Relaxed structures from a DFT study of the reaction Si3H8(g) → SiH(SiH3)2* + H* (dissociative adsorption; SiH(SiH3)2 goes to the Ge atom and H to the Si atom) at neighbouring atoms of two dimers in one row (bare Si and bare Ge) on clean Si(001)-2×1

They can include metastable forms and reference structures, such as a clean host or a free molecule. Learned potentials proposed many of the starting structures, and made any amorphous part.

A slab (GeH40Si114), relaxed in r2SCAN+rVV10 with the first 64 atoms held:
155
Lattice="15.3748 0 0 0 15.3748 0 0 0 27.5" pbc="T T F"
H 1.922 0.789 6
H 5.766 0.789 6
H 9.609 0.789 6
H 13.453 0.789 6
H 1.922 3.055 6
H 5.766 3.055 6
H 9.609 3.055 6
H 13.453 3.055 6
H 1.922 4.633 6
H 5.766 4.633 6
H 9.609 4.633 6
H 13.453 4.633 6
H 1.922 6.899 6
H 5.766 6.899 6
H 9.609 6.899 6
H 13.453 6.899 6
H 1.922 8.476 6
H 5.766 8.476 6
H 9.609 8.476 6
H 13.453 8.476 6
H 1.922 10.742 6
H 5.766 10.742 6
H 9.609 10.742 6
H 13.453 10.742 6
H 1.922 12.32 6
H 5.766 12.32 6
H 9.609 12.32 6
H 13.453 12.32 6
H 1.922 14.586 6
H 5.766 14.586 6
H 9.609 14.586 6
H 13.453 14.586 6
Si 1.922 1.922 6.968
Si 5.766 1.922 6.968
Si 9.609 1.922 6.968
Si 13.453 1.922 6.968
Si 1.922 5.766 6.968
Si 5.766 5.766 6.968
Si 9.609 5.766 6.968
Si 13.453 5.766 6.968
Si 1.922 9.609 6.968
Si 5.766 9.609 6.968
Si 9.609 9.609 6.968
Si 13.453 9.609 6.968
Si 1.922 13.453 6.968
Si 5.766 13.453 6.968
Si 9.609 13.453 6.968
Si 13.453 13.453 6.968
Si 0 1.922 8.327
Si 3.844 1.922 8.327
Si 7.687 1.922 8.327
Si 11.531 1.922 8.327
Si 0 5.766 8.327
Si 3.844 5.766 8.327
Si 7.687 5.766 8.327
Si 11.531 5.766 8.327
Si 0 9.609 8.327
Si 3.844 9.609 8.327
Si 7.687 9.609 8.327
Si 11.531 9.609 8.327
Si 0 13.453 8.327
Si 3.844 13.453 8.327
Si 7.687 13.453 8.327
Si 11.531 13.453 8.327
Si 3.909 0.001 9.681
Si 7.675 -0.001 9.687
Si 11.592 -0.001 9.687
Si 15.36 0.001 9.685
Si 3.859 3.844 9.685
Si 7.627 3.844 9.682
Si 11.548 3.843 9.686
Si 15.307 3.844 9.683
Si 3.907 7.687 9.678
Si 7.675 7.689 9.687
Si 11.593 7.689 9.683
Si 15.353 7.687 9.68
Si 3.861 11.531 9.685
Si 7.627 11.531 9.682
Si 11.55 11.531 9.686
Si 15.309 11.531 9.681
Si 1.956 0.001 10.941
Si 1.887 3.844 10.939
Si 9.582 3.844 10.944
Si 1.947 7.688 10.927
Si 1.889 11.531 10.939
Si 9.582 11.529 10.943
Si 9.643 7.695 10.95
Si 9.639 15.367 10.955
Si 5.794 0.002 11.139
Si 13.484 0.001 11.141
Si 5.738 3.843 11.137
Si 13.423 3.846 11.146
Si 5.791 7.686 11.133
Si 13.481 7.686 11.139
Si 5.739 11.532 11.139
Si 13.426 11.529 11.143
Si 1.924 1.923 12.27
Si 9.605 1.922 12.274
Si 1.914 5.772 12.256
Si 9.61 5.765 12.266
Si 1.916 9.603 12.257
Si 9.604 9.62 12.28
Si 9.602 13.44 12.282
Si 1.926 13.452 12.268
Si 5.769 1.924 12.548
Si 5.768 5.765 12.54
Si 5.77 9.606 12.538
Si 13.448 9.603 12.549
Si 5.77 13.456 12.545
Si 13.459 13.453 12.547
Si 13.453 1.922 12.552
Si 13.443 5.771 12.554
Si 3.743 1.817 13.804
Si 11.424 1.816 13.803
Si 0.107 2.028 13.806
Si 7.789 2.035 13.813
Si 0.103 5.662 13.8
Si 7.803 5.669 13.776
Si 3.734 5.872 13.777
Si 11.416 5.895 13.812
Si 3.738 9.501 13.778
Si 11.427 9.489 13.812
Si 0.105 9.712 13.799
Si 7.793 9.701 13.788
Si 0.11 13.345 13.804
Si 7.783 13.347 13.816
Si 11.435 13.548 13.8
Si 3.745 13.56 13.801
Si 0.999 0 14.535
Si 8.668 0 14.53
Si 2.857 3.847 14.53
Si 10.551 3.856 14.524
Si 0.99 7.686 14.544
Si 2.863 11.528 14.529
Si 10.57 11.519 14.543
Si 8.586 7.687 14.677
Si 8.329 3.865 15.24
Si 3.236 7.686 15.241
Si 10.892 15.368 15.249
Si 3.223 0 15.259
Si 0.635 3.848 15.258
Si 10.903 7.692 15.314
Si 0.64 11.526 15.257
Ge 8.283 11.513 15.385
H 5.358 5.176 16.186
H 7.711 7.674 16.239
H 5.348 10.153 16.243
Si 6.864 7.652 17.548
Si 5.639 5.647 17.565
Si 5.625 9.647 17.612
H 6.405 4.614 18.302
H 4.357 5.919 18.265
H 4.344 9.357 18.303
H 6.388 10.665 18.375
H 7.929 7.644 18.586

A slab (GeH40Si114), relaxed in r2SCAN+rVV10 with the first 64 atoms held:
155
Lattice="15.3748 0 0 0 15.3748 0 0 0 27.5" pbc="T T F"
H 1.922 0.789 6
H 5.766 0.789 6
H 9.609 0.789 6
H 13.453 0.789 6
H 1.922 3.055 6
H 5.766 3.055 6
H 9.609 3.055 6
H 13.453 3.055 6
H 1.922 4.633 6
H 5.766 4.633 6
H 9.609 4.633 6
H 13.453 4.633 6
H 1.922 6.899 6
H 5.766 6.899 6
H 9.609 6.899 6
H 13.453 6.899 6
H 1.922 8.476 6
H 5.766 8.476 6
H 9.609 8.476 6
H 13.453 8.476 6
H 1.922 10.742 6
H 5.766 10.742 6
H 9.609 10.742 6
H 13.453 10.742 6
H 1.922 12.32 6
H 5.766 12.32 6
H 9.609 12.32 6
H 13.453 12.32 6
H 1.922 14.586 6
H 5.766 14.586 6
H 9.609 14.586 6
H 13.453 14.586 6
Si 1.922 1.922 6.968
Si 5.766 1.922 6.968
Si 9.609 1.922 6.968
Si 13.453 1.922 6.968
Si 1.922 5.766 6.968
Si 5.766 5.766 6.968
Si 9.609 5.766 6.968
Si 13.453 5.766 6.968
Si 1.922 9.609 6.968
Si 5.766 9.609 6.968
Si 9.609 9.609 6.968
Si 13.453 9.609 6.968
Si 1.922 13.453 6.968
Si 5.766 13.453 6.968
Si 9.609 13.453 6.968
Si 13.453 13.453 6.968
Si 0 1.922 8.327
Si 3.844 1.922 8.327
Si 7.687 1.922 8.327
Si 11.531 1.922 8.327
Si 0 5.766 8.327
Si 3.844 5.766 8.327
Si 7.687 5.766 8.327
Si 11.531 5.766 8.327
Si 0 9.609 8.327
Si 3.844 9.609 8.327
Si 7.687 9.609 8.327
Si 11.531 9.609 8.327
Si 0 13.453 8.327
Si 3.844 13.453 8.327
Si 7.687 13.453 8.327
Si 11.531 13.453 8.327
Si 3.908 0.001 9.68
Si 7.673 -0.001 9.688
Si 11.589 -0.001 9.687
Si 15.357 0.001 9.685
Si 3.859 3.844 9.685
Si 7.625 3.844 9.683
Si 11.547 3.842 9.683
Si 15.308 3.844 9.682
Si 3.908 7.687 9.679
Si 7.675 7.689 9.687
Si 11.594 7.688 9.682
Si 15.358 7.687 9.683
Si 3.863 11.531 9.686
Si 7.626 11.53 9.683
Si 11.55 11.533 9.682
Si 15.312 11.531 9.681
Si 1.953 0.001 10.939
Si 1.888 3.845 10.94
Si 9.581 3.843 10.941
Si 1.953 7.688 10.936
Si 9.645 7.694 10.948
Si 1.892 11.53 10.941
Si 9.585 11.532 10.938
Si 9.637 15.367 10.957
Si 5.792 0.002 11.139
Si 13.48 0.002 11.141
Si 5.736 3.844 11.141
Si 13.422 3.843 11.141
Si 5.791 7.687 11.136
Si 13.482 7.686 11.138
Si 5.739 11.529 11.144
Si 13.426 11.531 11.137
Si 1.92 1.923 12.268
Si 9.601 1.923 12.274
Si 1.916 5.769 12.265
Si 9.608 5.763 12.262
Si 1.923 9.607 12.268
Si 9.61 9.624 12.269
Si 9.599 13.439 12.282
Si 1.922 13.454 12.266
Si 5.765 1.923 12.55
Si 5.766 5.768 12.546
Si 13.44 5.765 12.547
Si 5.772 9.602 12.548
Si 13.447 9.609 12.54
Si 5.765 13.457 12.547
Si 13.453 13.453 12.545
Si 13.448 1.923 12.551
Si 3.737 1.817 13.803
Si 11.419 1.821 13.804
Si 0.103 2.028 13.804
Si 7.786 2.037 13.813
Si 0.094 5.654 13.797
Si 7.806 5.67 13.773
Si 3.735 5.875 13.795
Si 11.416 5.889 13.806
Si 3.742 9.502 13.801
Si 11.43 9.495 13.805
Si 0.099 9.716 13.794
Si 7.81 9.697 13.777
Si 0.105 13.346 13.799
Si 7.779 13.348 13.814
Si 11.43 13.544 13.803
Si 3.738 13.563 13.801
Si 0.99 0 14.537
Si 8.665 0.001 14.528
Si 2.854 3.847 14.535
Si 10.538 3.857 14.529
Si 0.968 7.683 14.529
Si 2.857 11.532 14.532
Si 10.562 11.516 14.552
Si 8.602 7.684 14.68
Si 8.313 3.867 15.247
Si 10.888 15.369 15.244
Si 3.216 0.001 15.263
Si 0.628 3.845 15.26
Si 3.194 7.686 15.251
Si 10.925 7.692 15.304
Si 0.632 11.528 15.253
Ge 8.266 11.512 15.383
H 6.001 8.915 16.168
H 7.976 7.515 16.306
H 5.27 5.323 16.62
Si 6.772 8.089 17.129
Si 5.671 6.131 17.799
H 9.242 9.679 18.286
H 6.615 5.36 18.646
H 4.483 6.517 18.598
Si 7.877 9.364 18.765
H 7.104 10.604 19.012
H 7.957 8.562 20.011

A slab (GeH40Si114), relaxed in r2SCAN+rVV10 with the first 64 atoms held:
155
Lattice="15.3748 0 0 0 15.3748 0 0 0 27.5" pbc="T T F"
H 1.922 0.789 6
H 5.766 0.789 6
H 9.609 0.789 6
H 13.453 0.789 6
H 1.922 3.055 6
H 5.766 3.055 6
H 9.609 3.055 6
H 13.453 3.055 6
H 1.922 4.633 6
H 5.766 4.633 6
H 9.609 4.633 6
H 13.453 4.633 6
H 1.922 6.899 6
H 5.766 6.899 6
H 9.609 6.899 6
H 13.453 6.899 6
H 1.922 8.476 6
H 5.766 8.476 6
H 9.609 8.476 6
H 13.453 8.476 6
H 1.922 10.742 6
H 5.766 10.742 6
H 9.609 10.742 6
H 13.453 10.742 6
H 1.922 12.32 6
H 5.766 12.32 6
H 9.609 12.32 6
H 13.453 12.32 6
H 1.922 14.586 6
H 5.766 14.586 6
H 9.609 14.586 6
H 13.453 14.586 6
Si 1.922 1.922 6.968
Si 5.766 1.922 6.968
Si 9.609 1.922 6.968
Si 13.453 1.922 6.968
Si 1.922 5.766 6.968
Si 5.766 5.766 6.968
Si 9.609 5.766 6.968
Si 13.453 5.766 6.968
Si 1.922 9.609 6.968
Si 5.766 9.609 6.968
Si 9.609 9.609 6.968
Si 13.453 9.609 6.968
Si 1.922 13.453 6.968
Si 5.766 13.453 6.968
Si 9.609 13.453 6.968
Si 13.453 13.453 6.968
Si 0 1.922 8.327
Si 3.844 1.922 8.327
Si 7.687 1.922 8.327
Si 11.531 1.922 8.327
Si 0 5.766 8.327
Si 3.844 5.766 8.327
Si 7.687 5.766 8.327
Si 11.531 5.766 8.327
Si 0 9.609 8.327
Si 3.844 9.609 8.327
Si 7.687 9.609 8.327
Si 11.531 9.609 8.327
Si 0 13.453 8.327
Si 3.844 13.453 8.327
Si 7.687 13.453 8.327
Si 11.531 13.453 8.327
Si 3.908 0.001 9.679
Si 7.674 -0.001 9.687
Si 11.591 -0.001 9.687
Si 15.357 0 9.685
Si 3.859 3.844 9.685
Si 7.626 3.844 9.682
Si 11.547 3.842 9.686
Si 15.308 3.843 9.682
Si 3.907 7.687 9.679
Si 7.675 7.689 9.687
Si 11.594 7.689 9.684
Si 15.357 7.687 9.683
Si 3.861 11.531 9.684
Si 7.627 11.53 9.682
Si 11.551 11.532 9.684
Si 15.311 11.531 9.682
Si 1.954 -0.001 10.938
Si 1.888 3.842 10.939
Si 9.58 3.846 10.943
Si 1.952 7.685 10.935
Si 1.89 11.529 10.939
Si 9.585 11.533 10.939
Si 9.643 7.699 10.95
Si 9.638 15.371 10.956
Si 5.793 0.003 11.136
Si 13.481 0 11.143
Si 5.737 3.845 11.137
Si 13.423 3.842 11.144
Si 5.792 7.687 11.134
Si 13.482 7.685 11.14
Si 5.738 11.53 11.138
Si 13.427 11.528 11.143
Si 1.921 1.92 12.267
Si 9.603 1.926 12.276
Si 1.919 5.765 12.264
Si 9.608 5.769 12.264
Si 1.919 9.605 12.263
Si 9.605 9.628 12.276
Si 9.602 13.443 12.279
Si 1.923 13.451 12.265
Si 5.766 1.925 12.545
Si 5.768 5.767 12.543
Si 5.768 9.606 12.541
Si 13.449 9.604 12.549
Si 5.766 13.457 12.539
Si 13.457 13.452 12.549
Si 13.448 1.92 12.555
Si 13.445 5.765 12.551
Si 3.741 1.813 13.799
Si 11.419 1.816 13.811
Si 0.106 2.024 13.804
Si 7.784 2.044 13.812
Si 0.102 5.658 13.801
Si 7.804 5.673 13.776
Si 3.74 5.867 13.792
Si 11.417 5.881 13.804
Si 3.74 9.496 13.789
Si 11.427 9.485 13.813
Si 0.106 9.712 13.802
Si 7.798 9.708 13.781
Si 0.111 13.344 13.804
Si 7.778 13.354 13.805
Si 11.429 13.541 13.802
Si 3.743 13.558 13.795
Si 8.657 0.007 14.525
Si 2.855 3.841 14.532
Si 10.536 3.852 14.532
Si 0.99 7.683 14.539
Si 2.866 11.526 14.529
Si 10.566 11.512 14.549
Si 1.003 15.373 14.535
Si 8.588 7.696 14.683
Si 8.309 3.87 15.25
Si 10.878 15.364 15.246
Si 0.632 3.842 15.257
Si 3.224 7.682 15.25
Si 10.91 7.678 15.303
Si 0.644 11.527 15.257
Si 3.228 15.371 15.259
Ge 8.271 11.527 15.378
H 7.641 7.569 16.165
H 5.379 10.106 16.388
Si 7.709 8.26 17.57
H 8.966 9.045 17.559
Si 5.819 9.647 17.729
H 4.722 8.913 18.404
H 6.229 10.811 18.555
H 9.075 5.633 18.69
H 6.639 5.546 18.757
Si 7.835 6.391 18.975
H 7.851 6.882 20.377

A slab (GeH42Si114), relaxed in r2SCAN+rVV10 with the first 64 atoms held:
157
Lattice="15.3748 0 0 0 15.3748 0 0 0 27.5" pbc="T T F"
H 1.922 0.789 6
H 5.766 0.789 6
H 9.609 0.789 6
H 13.453 0.789 6
H 1.922 3.055 6
H 5.766 3.055 6
H 9.609 3.055 6
H 13.453 3.055 6
H 1.922 4.633 6
H 5.766 4.633 6
H 9.609 4.633 6
H 13.453 4.633 6
H 1.922 6.899 6
H 5.766 6.899 6
H 9.609 6.899 6
H 13.453 6.899 6
H 1.922 8.476 6
H 5.766 8.476 6
H 9.609 8.476 6
H 13.453 8.476 6
H 1.922 10.742 6
H 5.766 10.742 6
H 9.609 10.742 6
H 13.453 10.742 6
H 1.922 12.32 6
H 5.766 12.32 6
H 9.609 12.32 6
H 13.453 12.32 6
H 1.922 14.586 6
H 5.766 14.586 6
H 9.609 14.586 6
H 13.453 14.586 6
Si 1.922 1.922 6.968
Si 5.766 1.922 6.968
Si 9.609 1.922 6.968
Si 13.453 1.922 6.968
Si 1.922 5.766 6.968
Si 5.766 5.766 6.968
Si 9.609 5.766 6.968
Si 13.453 5.766 6.968
Si 1.922 9.609 6.968
Si 5.766 9.609 6.968
Si 9.609 9.609 6.968
Si 13.453 9.609 6.968
Si 1.922 13.453 6.968
Si 5.766 13.453 6.968
Si 9.609 13.453 6.968
Si 13.453 13.453 6.968
Si 0 1.922 8.327
Si 3.844 1.922 8.327
Si 7.687 1.922 8.327
Si 11.531 1.922 8.327
Si 0 5.766 8.327
Si 3.844 5.766 8.327
Si 7.687 5.766 8.327
Si 11.531 5.766 8.327
Si 0 9.609 8.327
Si 3.844 9.609 8.327
Si 7.687 9.609 8.327
Si 11.531 9.609 8.327
Si 0 13.453 8.327
Si 3.844 13.453 8.327
Si 7.687 13.453 8.327
Si 11.531 13.453 8.327
Si 3.902 0.003 9.679
Si 7.674 0.001 9.688
Si 11.587 0 9.687
Si 15.35 0.002 9.685
Si 3.863 3.843 9.687
Si 7.63 3.844 9.687
Si 11.546 3.842 9.685
Si 15.316 3.841 9.679
Si 3.904 7.687 9.679
Si 7.664 7.688 9.682
Si 11.584 7.69 9.685
Si 15.359 7.688 9.686
Si 3.864 11.53 9.685
Si 7.636 11.528 9.685
Si 11.555 11.529 9.681
Si 15.315 11.531 9.678
Si 1.946 0.008 10.934
Si 1.893 3.847 10.942
Si 1.954 7.692 10.944
Si 9.625 7.7 10.946
Si 1.893 11.533 10.937
Si 9.594 11.516 10.945
Si 9.585 3.844 10.953
Si 9.637 15.369 10.959
Si 5.789 0.008 11.132
Si 5.74 3.845 11.145
Si 13.428 3.835 11.131
Si 5.786 7.683 11.137
Si 13.477 7.689 11.136
Si 5.746 11.528 11.138
Si 13.432 11.534 11.135
Si 13.474 15.372 11.146
Si 1.918 1.924 12.268
Si 9.605 1.921 12.291
Si 1.928 5.769 12.269
Si 9.582 5.775 12.255
Si 1.925 9.616 12.273
Si 9.606 9.61 12.281
Si 9.644 13.435 12.259
Si 1.915 13.461 12.253
Si 13.468 5.757 12.53
Si 5.761 9.605 12.544
Si 13.462 9.611 12.54
Si 5.752 13.461 12.529
Si 5.762 1.921 12.554
Si 13.445 1.923 12.553
Si 5.774 5.765 12.554
Si 13.443 13.45 12.554
Si 7.798 13.428 13.739
Si 3.733 1.814 13.806
Si 11.427 1.806 13.83
Si 0.099 2.032 13.801
Si 7.78 2.04 13.827
Si 0.111 5.659 13.8
Si 7.813 5.704 13.788
Si 11.428 5.79 13.751
Si 3.745 5.871 13.805
Si 3.742 9.503 13.807
Si 7.793 9.592 13.78
Si 11.425 9.602 13.77
Si 0.109 9.725 13.805
Si 0.103 13.34 13.792
Si 11.409 13.501 13.801
Si 3.724 13.566 13.779
Si 8.71 0.036 14.542
Si 2.854 3.845 14.539
Si 10.488 3.809 14.547
Si 0.99 7.692 14.534
Si 2.865 11.536 14.543
Si 0.973 15.373 14.523
Si 8.383 7.654 14.976
Si 10.786 7.686 14.994
Si 10.875 11.537 14.989
Ge 8.427 11.521 15.073
Si 8.272 3.876 15.245
Si 10.924 15.342 15.241
Si 3.196 15.366 15.248
Si 0.627 3.845 15.259
Si 3.214 7.687 15.261
Si 0.633 11.539 15.27
H 7.867 7.642 16.374
H 11.338 7.662 16.379
H 11.4 11.52 16.386
H 6.03 14.336 16.385
H 4.627 12.384 16.629
Si 5.75 13.153 17.244
Si 7.629 11.768 17.313
H 6.003 9.086 17.605
H 8.708 12.472 18.065
Si 7.039 9.789 18.405
H 8.203 8.893 18.614
H 5.33 13.614 18.591
H 6.462 10.145 19.727

A slab (GeH40Si114), relaxed in r2SCAN+rVV10 with the first 64 atoms held:
155
Lattice="15.3748 0 0 0 15.3748 0 0 0 27.5" pbc="T T F"
H 1.922 0.789 6
H 5.766 0.789 6
H 9.609 0.789 6
H 13.453 0.789 6
H 1.922 3.055 6
H 5.766 3.055 6
H 9.609 3.055 6
H 13.453 3.055 6
H 1.922 4.633 6
H 5.766 4.633 6
H 9.609 4.633 6
H 13.453 4.633 6
H 1.922 6.899 6
H 5.766 6.899 6
H 9.609 6.899 6
H 13.453 6.899 6
H 1.922 8.476 6
H 5.766 8.476 6
H 9.609 8.476 6
H 13.453 8.476 6
H 1.922 10.742 6
H 5.766 10.742 6
H 9.609 10.742 6
H 13.453 10.742 6
H 1.922 12.32 6
H 5.766 12.32 6
H 9.609 12.32 6
H 13.453 12.32 6
H 1.922 14.586 6
H 5.766 14.586 6
H 9.609 14.586 6
H 13.453 14.586 6
Si 1.922 1.922 6.968
Si 5.766 1.922 6.968
Si 9.609 1.922 6.968
Si 13.453 1.922 6.968
Si 1.922 5.766 6.968
Si 5.766 5.766 6.968
Si 9.609 5.766 6.968
Si 13.453 5.766 6.968
Si 1.922 9.609 6.968
Si 5.766 9.609 6.968
Si 9.609 9.609 6.968
Si 13.453 9.609 6.968
Si 1.922 13.453 6.968
Si 5.766 13.453 6.968
Si 9.609 13.453 6.968
Si 13.453 13.453 6.968
Si 0 1.922 8.327
Si 3.844 1.922 8.327
Si 7.687 1.922 8.327
Si 11.531 1.922 8.327
Si 0 5.766 8.327
Si 3.844 5.766 8.327
Si 7.687 5.766 8.327
Si 11.531 5.766 8.327
Si 0 9.609 8.327
Si 3.844 9.609 8.327
Si 7.687 9.609 8.327
Si 11.531 9.609 8.327
Si 0 13.453 8.327
Si 3.844 13.453 8.327
Si 7.687 13.453 8.327
Si 11.531 13.453 8.327
Si 3.901 0.003 9.677
Si 7.671 0.001 9.685
Si 11.586 0 9.687
Si 15.351 0.003 9.683
Si 3.863 3.843 9.686
Si 7.627 3.845 9.685
Si 11.545 3.842 9.684
Si 15.316 3.842 9.678
Si 3.905 7.687 9.679
Si 7.668 7.688 9.686
Si 11.582 7.691 9.688
Si 15.36 7.688 9.684
Si 3.865 11.531 9.685
Si 7.64 11.527 9.69
Si 11.554 11.528 9.683
Si 15.317 11.532 9.678
Si 1.946 0.008 10.934
Si 1.892 3.845 10.94
Si 1.954 7.692 10.942
Si 1.895 11.534 10.938
Si 9.581 3.84 10.95
Si 9.627 7.695 10.958
Si 9.599 11.51 10.957
Si 9.633 15.366 10.955
Si 5.787 0.01 11.129
Si 13.476 0 11.143
Si 5.738 3.845 11.144
Si 13.429 3.835 11.128
Si 5.786 7.682 11.137
Si 13.479 7.688 11.134
Si 5.746 11.529 11.139
Si 13.434 11.537 11.134
Si 1.919 1.924 12.269
Si 9.602 1.916 12.283
Si 1.925 5.768 12.266
Si 9.576 5.766 12.263
Si 1.927 9.615 12.271
Si 9.601 9.603 12.304
Si 9.641 13.434 12.263
Si 1.915 13.462 12.254
Si 13.475 5.757 12.526
Si 5.757 9.605 12.544
Si 13.476 9.612 12.534
Si 5.749 13.465 12.527
Si 13.45 13.454 12.549
Si 5.762 1.922 12.553
Si 13.448 1.925 12.55
Si 5.771 5.763 12.554
Si 7.793 13.434 13.736
Si 3.734 1.815 13.806
Si 11.424 1.814 13.815
Si 0.099 2.036 13.802
Si 7.781 2.044 13.823
Si 0.113 5.657 13.802
Si 7.805 5.696 13.793
Si 11.441 5.789 13.751
Si 3.74 5.873 13.801
Si 3.741 9.502 13.807
Si 7.779 9.591 13.792
Si 11.455 9.607 13.779
Si 0.115 9.727 13.806
Si 0.105 13.344 13.792
Si 11.421 13.525 13.796
Si 3.725 13.569 13.781
Si 0.975 0.002 14.524
Si 8.71 0.041 14.534
Si 2.851 3.845 14.538
Si 10.492 3.817 14.54
Si 0.989 7.692 14.535
Si 2.866 11.537 14.54
Si 10.767 7.686 14.936
Si 10.858 11.551 14.926
Si 8.37 7.648 14.976
Ge 8.419 11.528 15.072
Si 10.924 15.358 15.239
Si 0.626 3.845 15.267
Si 8.277 3.871 15.253
Si 3.212 7.686 15.261
Si 0.637 11.542 15.269
Si 3.197 15.369 15.252
H 7.869 7.632 16.379
H 6.069 14.374 16.394
H 4.649 12.434 16.638
Si 7.647 11.792 17.319
Si 5.779 13.193 17.253
H 6.006 9.121 17.608
H 8.739 12.486 18.061
Si 7.05 9.813 18.408
H 8.21 8.91 18.604
H 5.365 13.658 18.6
H 6.481 10.163 19.736
